Relaxed structures: In0.875Ga0.125As/Al0.625Ga0.375As0.5625Sb0.4375 on In0.375Al0.625As(001)

Each layer is strained to the substrate's lattice, and an alloy is one quasirandom cell.

A superlattice of the two layers (Al15As36Ga12In21Sb12), relaxed in r2SCAN:
96
Lattice="8.235 0 0 0 8.235 0 0 0 36.4903" pbc="T T T"
Ga 4.088 4.121 0.674
In 4.11 8.221 0.708
In 8.231 0.008 0.886
In 0.029 4.113 0.851
As 6.036 4.116 2.204
As 2.203 4.108 2.273
As 2.104 0.011 2.372
As 6.12 0.002 2.355
In 2.103 2.083 3.937
In 6.129 2.099 3.875
In 6.131 6.137 3.865
In 2.095 6.153 3.892
As 8.221 6.16 5.422
As 4.146 2.064 5.544
As 8.205 2.071 5.459
As 4.123 6.17 5.498
In 8.203 4.135 7.048
In 8.201 8.214 7.047
In 4.144 4.139 7.093
In 4.144 8.212 7.087
As 2.055 0.003 8.62
As 2.046 4.116 8.597
As 6.184 4.215 8.7
As 6.17 8.134 8.723
In 2.083 2.077 10.189
In 6.158 2.071 10.184
In 2.077 6.16 10.184
Ga 6.162 6.158 10.187
As 8.136 6.171 11.62
As 0 2.059 11.719
As 4.217 6.081 11.71
As 4.125 2.156 11.813
Ga 4.155 4.143 13.248
In 8.207 4.142 13.248
In 4.138 8.209 13.243
In 8.214 8.206 13.234
As 2.156 4.149 14.684
As 6.086 4.126 14.774
As 2.052 8.212 14.786
As 6.183 8.228 14.833
In 2.069 2.091 16.296
In 6.169 2.064 16.381
In 2.064 6.15 16.35
In 6.173 6.173 16.399
As 4.088 2.046 17.946
As 0.031 2.058 17.957
As 0.022 6.173 17.985
As 4.097 6.193 17.969
Al 4.035 0.007 19.324
Al 0.007 4.108 19.319
Al 4.103 4.114 19.257
Al 0.096 0.004 19.357
As 2.092 8.233 20.809
Sb 6.157 0 20.865
Sb 2.087 4.12 20.895
Sb 6.139 4.116 20.888
Ga 2.132 1.934 22.325
Al 2.163 6.317 22.342
Ga 6.076 2.049 22.455
Ga 6.071 6.185 22.466
As 4.063 2.022 23.843
Sb 0.028 2.024 23.879
Sb 0.03 6.213 23.881
As 4.072 6.217 23.89
Al 4.011 4.094 25.204
Ga 4.106 0.031 25.313
Al 0.144 4.118 25.421
Ga 8.231 0.001 25.494
As 2.103 0.016 26.784
As 6.123 0.018 26.779
As 2.142 4.093 26.806
Sb 6.137 4.098 26.78
Al 2.162 6.187 28.123
Al 2.084 2.037 28.204
Al 6.058 6.296 28.231
Ga 6.16 1.949 28.287
As 0.037 1.992 29.64
As 4.088 2.015 29.634
As 4.072 6.226 29.643
Sb 0.028 6.22 29.665
Al 4.115 4.113 30.92
Al 4.013 0.012 31.071
Al 8.232 3.991 31.061
Al 0.129 0.103 31.239
Sb 6.115 0.021 32.642
Sb 2.112 4.107 32.582
Sb 6.118 4.097 32.594
As 2.146 0.029 32.661
Ga 2.197 2.01 34.129
Al 2.184 6.26 34.099
Ga 6.024 2.078 34.222
Ga 6.066 6.159 34.186
Sb 0.015 2.045 35.562
As 4.094 6.095 35.649
Sb 0.024 6.195 35.572
As 4.085 2.132 35.695
